Relaxed structures: Pnma Ru4Si3(001) on Pm-3m NbIr3(100)

3 cells of Ru4Si3(001) on 4 of NbIr3(100), with [010] along [010]; the film is strained by +0.2% and −3.0% in the plane and +1.8% along its normal. The learned potential PET-MAD placed the film on the substrate, for up to three pairs of terminations. DFT then relaxed up to 6 Å on each side of the interface, with the rest of the substrate held and the rest of the film rigid, and the same atoms of each slab alone.

The strained slab of Pnma Ru4Si3(001) alone (48 Ru and 36 Si atoms), relaxed in r2SCAN+rVV10:
84
Lattice="3.8878 0 0 0 15.551 0 0 0 30.24" pbc="T T F"
Si 1.941 1.649 7.098
Si 1.941 6.833 7.098
Si 1.941 12.016 7.098
Ru 1.941 4.118 7.256
Ru 1.941 9.301 7.256
Ru 1.941 14.485 7.256
Ru 3.885 0.809 8.061
Ru 3.885 5.993 8.061
Ru 3.885 11.176 8.061
Si 3.885 3.616 8.593
Si 3.885 8.799 8.593
Si 3.885 13.983 8.593
Ru 1.941 2.396 9.399
Ru 1.941 7.579 9.399
Ru 1.941 12.763 9.399
Ru 1.941 4.985 9.845
Ru 1.941 10.169 9.845
Ru 1.941 15.352 9.845
Si 3.885 1.037 10.525
Si 3.885 6.221 10.525
Si 3.885 11.404 10.525
Ru 3.885 3.389 11.083
Ru 3.885 8.573 11.083
Ru 3.885 13.757 11.083
Ru 1.941 1.54 12.082
Ru 1.941 6.723 12.082
Ru 1.941 11.907 12.082
Si 1.941 4.195 12.166
Si 1.941 9.379 12.166
Si 1.941 14.563 12.166
Si 3.885 2.358 13.335
Si 3.885 7.541 13.335
Si 3.885 12.725 13.335
Ru 3.885 5.064 13.446
Ru 3.885 10.247 13.446
Ru 3.885 15.431 13.446
Ru 1.941 3.243 14.439
Ru 1.941 8.427 14.439
Ru 1.941 13.611 14.439
Si 1.941 0.764 14.551
Si 1.941 5.947 14.551
Si 1.941 11.131 14.551
Si 3.884 4.136 15.735
Si 3.884 9.319 15.735
Si 3.884 14.503 15.735
Ru 3.884 1.614 15.815
Ru 3.884 6.798 15.815
Ru 3.884 11.982 15.815
Ru 1.94 4.952 16.785
Ru 1.94 10.136 16.785
Ru 1.94 15.32 16.785
Si 1.939 2.162 17.285
Si 1.939 7.346 17.285
Si 1.939 12.53 17.285
Ru 3.884 3.356 18.063
Ru 3.884 8.54 18.063
Ru 3.884 13.724 18.063
Ru 3.882 0.762 18.516
Ru 3.882 5.945 18.516
Ru 3.882 11.129 18.516
Si 1.939 4.775 19.345
Si 1.939 9.959 19.345
Si 1.939 15.143 19.345
Ru 1.94 2.362 19.768
Ru 1.94 7.546 19.768
Ru 1.94 12.729 19.768
Ru 3.882 4.185 20.704
Ru 3.882 9.369 20.704
Ru 3.882 14.552 20.704
Si 3.883 1.566 20.835
Si 3.883 6.75 20.835
Si 3.883 11.934 20.835
Ru 1.94 0.647 22.035
Ru 1.94 5.831 22.035
Ru 1.94 11.014 22.035
Si 1.939 3.374 22.065
Si 1.939 8.558 22.065
Si 1.939 13.741 22.065
Ru 3.882 2.467 23.068
Si 3.884 4.916 23.109
Ru 3.882 7.651 23.068
Si 3.884 10.1 23.109
Ru 3.882 12.835 23.068
Si 3.884 15.284 23.109

The interface (36 Ir, 12 Nb, 48 Ru and 36 Si atoms), relaxed in r2SCAN+rVV10:
132
Lattice="3.8878 0 0 0 15.551 0 0 0 40.96" pbc="T T F"
Ir 0.003 1.945 6.647
Ir 1.948 3.885 6.647
Ir 0.003 5.832 6.647
Ir 1.948 7.773 6.647
Ir 0.003 9.72 6.647
Ir 1.948 11.661 6.647
Ir 0.003 13.608 6.647
Ir 1.948 15.549 6.647
Nb 0.002 0.001 8.41
Nb 0.002 3.889 8.41
Nb 0.002 7.777 8.41
Nb 0.002 11.665 8.41
Ir 1.943 1.942 8.47
Ir 1.943 5.83 8.47
Ir 1.943 9.718 8.47
Ir 1.943 13.605 8.47
Ir 1.943 -0.001 10.449
Ir 3.887 1.942 10.448
Ir 1.943 3.887 10.449
Ir 3.887 5.83 10.448
Ir 1.943 7.775 10.449
Ir 3.887 9.718 10.448
Ir 1.943 11.663 10.449
Ir 3.887 13.606 10.448
Nb 3.887 3.9 12.324
Nb 3.887 7.782 12.349
Nb 3.887 15.537 12.338
Ir 1.943 1.933 12.357
Ir 1.943 5.848 12.371
Ir 1.943 9.712 12.378
Nb 3.887 11.663 12.35
Ir 1.944 13.618 12.382
Ir 3.887 1.943 14.313
Ir 1.943 3.894 14.275
Ir 3.887 9.714 14.344
Ir 1.943 11.676 14.295
Ir 1.943 0.01 14.365
Ir 3.887 5.84 14.354
Ir 1.943 7.771 14.38
Ir 3.887 13.621 14.388
Ir 1.943 1.99 16.101
Nb 3.887 3.86 16.227
Ir 1.943 5.785 16.168
Ir 1.943 9.762 16.152
Ir 1.944 13.586 16.213
Nb 3.887 11.658 16.348
Nb 3.887 7.874 16.425
Nb 3.887 15.542 16.376
Si 1.942 4.09 18.14
Ru 1.941 11.693 18.288
Si 1.94 14.544 18.318
Ru 1.941 1.405 18.413
Si 1.941 9.163 18.355
Ru 1.941 6.599 18.457
Ru 3.884 13.531 19.186
Ru 3.885 3.259 19.283
Si 3.884 0.462 19.42
Si 3.885 10.787 19.355
Si 3.885 5.676 19.471
Ru 3.885 8.325 19.456
Si 1.94 12.719 20.604
Si 1.941 2.394 20.685
Ru 1.941 10.049 20.726
Ru 1.94 15.176 20.727
Ru 1.941 4.848 20.753
Si 1.941 7.542 20.758
Ru 3.884 11.907 21.628
Ru 3.884 1.501 21.659
Ru 3.884 6.648 21.747
Si 3.884 4.279 22.188
Si 3.884 9.543 22.177
Si 3.884 14.673 22.208
Ru 1.94 3.107 22.982
Ru 1.94 8.309 22.991
Ru 1.94 13.472 22.962
Ru 1.941 0.518 23.42
Ru 1.941 5.702 23.42
Ru 1.941 10.886 23.42
Si 3.885 1.716 24.194
Si 3.885 6.9 24.194
Si 3.885 12.084 24.194
Ru 3.883 4.108 24.7
Ru 3.883 9.292 24.7
Ru 3.883 14.476 24.7
Ru 1.94 2.259 25.667
Ru 1.94 7.443 25.667
Ru 1.94 12.626 25.667
Si 1.939 4.92 25.754
Si 1.939 10.104 25.754
Si 1.939 15.287 25.754
Si 3.883 3.108 26.934
Si 3.883 8.291 26.934
Si 3.883 13.475 26.934
Ru 3.883 0.63 27.045
Ru 3.883 5.813 27.045
Ru 3.883 10.997 27.045
Ru 1.939 3.993 28.038
Ru 1.939 9.177 28.038
Ru 1.939 14.36 28.038
Si 1.938 1.513 28.15
Si 1.938 6.697 28.15
Si 1.938 11.881 28.15
Si 3.882 4.886 29.334
Si 3.882 10.069 29.334
Si 3.882 15.253 29.334
Ru 3.881 2.364 29.414
Ru 3.881 7.548 29.414
Ru 3.881 12.732 29.414
Ru 1.938 0.51 30.387
Ru 1.938 5.694 30.387
Ru 1.938 10.878 30.387
Si 1.939 2.881 30.931
Si 1.939 8.064 30.931
Si 1.939 13.248 30.931
Ru 3.883 4.115 31.638
Ru 3.883 9.298 31.638
Ru 3.883 14.482 31.638
Ru 3.882 1.524 32.061
Ru 3.882 6.707 32.061
Ru 3.882 11.891 32.061
Si 1.939 0.313 32.92
Si 1.939 5.497 32.92
Si 1.939 10.681 32.92
Ru 1.939 3.099 33.409
Ru 1.939 8.283 33.409
Ru 1.939 13.466 33.409
Ru 3.881 5.008 34.231
Ru 3.881 10.192 34.231
Ru 3.881 15.376 34.231
Si 3.882 2.27 34.366
Si 3.882 7.453 34.366
Si 3.882 12.637 34.366

The strained slab of Pnma Ru4Si3(001) alone (48 Ru and 36 Si atoms), relaxed in r2SCAN+rVV10:
84
Lattice="3.8878 0 0 0 15.551 0 0 0 30.24" pbc="T T F"
Ru 1.934 1.477 7.148
Si 1.934 4.186 7.074
Ru 1.934 6.661 7.147
Si 1.934 9.369 7.074
Ru 1.934 11.844 7.148
Si 1.934 14.553 7.074
Ru 3.878 3.256 8.09
Ru 3.878 8.439 8.089
Ru 3.878 13.623 8.089
Si 3.878 0.558 8.161
Si 3.878 5.742 8.162
Si 3.878 10.925 8.162
Si 1.934 2.381 9.395
Si 1.934 7.564 9.395
Si 1.934 12.748 9.395
Ru 1.934 4.917 9.483
Ru 1.934 10.101 9.483
Ru 1.934 15.284 9.483
Ru 3.878 1.589 10.439
Ru 3.878 6.773 10.439
Ru 3.878 11.957 10.439
Si 3.878 4.389 10.929
Si 3.878 9.572 10.93
Si 3.878 14.756 10.929
Ru 1.934 3.183 11.717
Ru 1.934 8.367 11.716
Ru 1.934 13.55 11.716
Ru 1.935 0.596 12.172
Ru 1.935 5.78 12.172
Ru 1.935 10.963 12.172
Si 3.879 1.794 12.945
Si 3.879 6.978 12.945
Si 3.879 12.162 12.945
Ru 3.876 4.186 13.451
Ru 3.876 9.37 13.451
Ru 3.876 14.554 13.451
Ru 1.933 2.337 14.418
Ru 1.933 7.521 14.418
Ru 1.933 12.704 14.418
Si 1.933 4.998 14.506
Si 1.933 10.181 14.506
Si 1.933 15.365 14.506
Si 3.877 3.186 15.685
Si 3.877 8.369 15.685
Si 3.877 13.553 15.685
Ru 3.876 0.708 15.797
Ru 3.876 5.891 15.797
Ru 3.876 11.075 15.797
Ru 1.932 4.071 16.79
Ru 1.932 9.255 16.79
Ru 1.932 14.438 16.79
Si 1.932 1.591 16.902
Si 1.932 6.775 16.902
Si 1.932 11.959 16.902
Si 3.875 4.964 18.085
Si 3.875 10.147 18.085
Si 3.875 15.331 18.085
Ru 3.875 2.442 18.165
Ru 3.875 7.626 18.165
Ru 3.875 12.809 18.165
Ru 1.931 0.588 19.138
Ru 1.931 5.772 19.138
Ru 1.931 10.956 19.138
Si 1.933 2.958 19.683
Si 1.933 8.142 19.683
Si 1.933 13.326 19.683
Ru 3.877 4.193 20.389
Ru 3.877 9.376 20.389
Ru 3.877 14.56 20.389
Ru 3.876 1.602 20.813
Ru 3.876 6.785 20.813
Ru 3.876 11.969 20.813
Si 1.933 0.391 21.672
Si 1.933 5.575 21.672
Si 1.933 10.759 21.672
Ru 1.933 3.177 22.16
Ru 1.933 8.361 22.16
Ru 1.933 13.544 22.16
Ru 3.875 5.086 22.983
Ru 3.875 10.27 22.983
Ru 3.875 15.454 22.983
Si 3.876 2.348 23.118
Si 3.876 7.531 23.118
Si 3.876 12.715 23.118

The interface (36 Ir, 12 Nb, 48 Ru and 36 Si atoms), relaxed in r2SCAN+rVV10:
132
Lattice="3.8878 0 0 0 15.551 0 0 0 40.96" pbc="T T F"
Ir 1.947 1.939 6.725
Nb 0.006 3.886 6.707
Ir 1.947 5.827 6.725
Nb 0.006 7.774 6.707
Ir 1.947 9.715 6.725
Nb 0.006 11.661 6.707
Ir 1.947 13.603 6.725
Nb 0.006 15.549 6.707
Ir 0.002 1.939 8.593
Ir 1.946 3.886 8.593
Ir 0.002 5.826 8.593
Ir 1.946 7.774 8.593
Ir 0.002 9.714 8.593
Ir 1.946 11.662 8.593
Ir 0.002 13.602 8.593
Ir 1.946 15.549 8.593
Nb 0.002 0 10.604
Ir 1.944 1.942 10.555
Nb 0.002 3.888 10.604
Ir 1.944 5.83 10.555
Nb 0.002 7.775 10.604
Ir 1.944 9.718 10.555
Nb 0.002 11.663 10.604
Ir 1.944 13.606 10.555
Ir 0.001 1.943 12.477
Ir 1.945 3.889 12.48
Ir 0.001 5.826 12.502
Ir 1.945 7.77 12.469
Ir 0.001 9.722 12.479
Ir 1.945 11.669 12.473
Ir 0.001 13.603 12.491
Ir 1.945 15.547 12.48
Ir 1.945 1.937 14.389
Ir 1.945 9.724 14.399
Ir 1.945 5.828 14.488
Nb 0.001 7.752 14.518
Nb 0.001 11.681 14.536
Ir 1.945 13.624 14.469
Nb 0.001 15.544 14.527
Nb 0.001 3.886 14.552
Ir 1.945 7.812 16.201
Ir 1.945 0.039 16.255
Ir 0.001 1.928 16.345
Ir 1.945 3.79 16.291
Ir 1.945 11.641 16.283
Ir 0.001 9.712 16.36
Ir 0.001 13.642 16.498
Ir 0.001 5.789 16.615
Si 1.945 9.887 17.99
Si 1.944 5.007 18.247
Ru 1.944 2.124 18.353
Ru 1.944 7.324 18.541
Ru 1.944 12.712 18.457
Si 1.944 15.184 18.466
Ru 0 3.989 19.168
Ru 0 9.181 19.203
Ru 0 14.255 19.374
Si 0 1.626 19.75
Si 0 6.866 19.847
Si 0 11.92 19.786
Ru 1.944 10.783 20.446
Ru 1.944 0.399 20.63
Ru 1.944 5.571 20.606
Ru 1.944 2.987 20.977
Ru 1.944 8.202 21.059
Ru 1.944 13.368 21.107
Si 0 4.24 21.64
Si 0 9.458 21.671
Si 0 14.59 21.837
Ru 0 1.425 22.29
Ru 0 6.584 22.297
Ru 0 11.776 22.273
Si 1.944 2.244 23.342
Ru 1.944 4.744 23.267
Ru 1.944 9.951 23.273
Ru 1.944 15.136 23.302
Si 1.944 7.417 23.364
Si 1.944 12.562 23.379
Si 0 0.392 24.533
Si 0 5.575 24.533
Si 0 10.759 24.533
Ru 0 3.097 24.644
Ru 0 8.281 24.644
Ru 0 13.465 24.644
Ru 1.944 1.277 25.637
Ru 1.944 6.461 25.637
Ru 1.944 11.644 25.637
Si 1.944 3.981 25.749
Si 1.944 9.165 25.749
Si 1.944 14.348 25.749
Si 3.887 2.17 26.933
Si 3.887 7.353 26.933
Si 3.887 12.537 26.933
Ru 3.887 4.832 27.013
Ru 3.887 10.015 27.013
Ru 3.887 15.199 27.013
Ru 1.943 2.986 27.983
Ru 1.943 8.17 27.983
Ru 1.943 13.354 27.983
Si 1.942 0.196 28.483
Si 1.942 5.38 28.483
Si 1.942 10.563 28.483
Ru 3.887 1.39 29.261
Ru 3.887 6.574 29.261
Ru 3.887 11.758 29.261
Ru 3.885 3.979 29.714
Ru 3.885 9.163 29.714
Ru 3.885 14.346 29.714
Si 1.941 2.809 30.543
Si 1.941 7.993 30.543
Si 1.941 13.177 30.543
Ru 1.942 0.396 30.965
Ru 1.942 5.579 30.965
Ru 1.942 10.763 30.965
Ru 3.884 2.219 31.901
Ru 3.884 7.402 31.901
Ru 3.884 12.586 31.901
Si 3.886 4.784 32.033
Si 3.886 9.967 32.033
Si 3.886 15.151 32.033
Ru 1.943 3.864 33.232
Ru 1.943 9.048 33.232
Ru 1.943 14.232 33.232
Si 1.941 1.408 33.263
Si 1.941 6.592 33.263
Si 1.941 11.775 33.263
Ru 3.884 0.501 34.266
Si 3.887 2.95 34.307
Ru 3.884 5.685 34.266
Si 3.887 8.134 34.307
Ru 3.884 10.869 34.266
Si 3.887 13.317 34.307
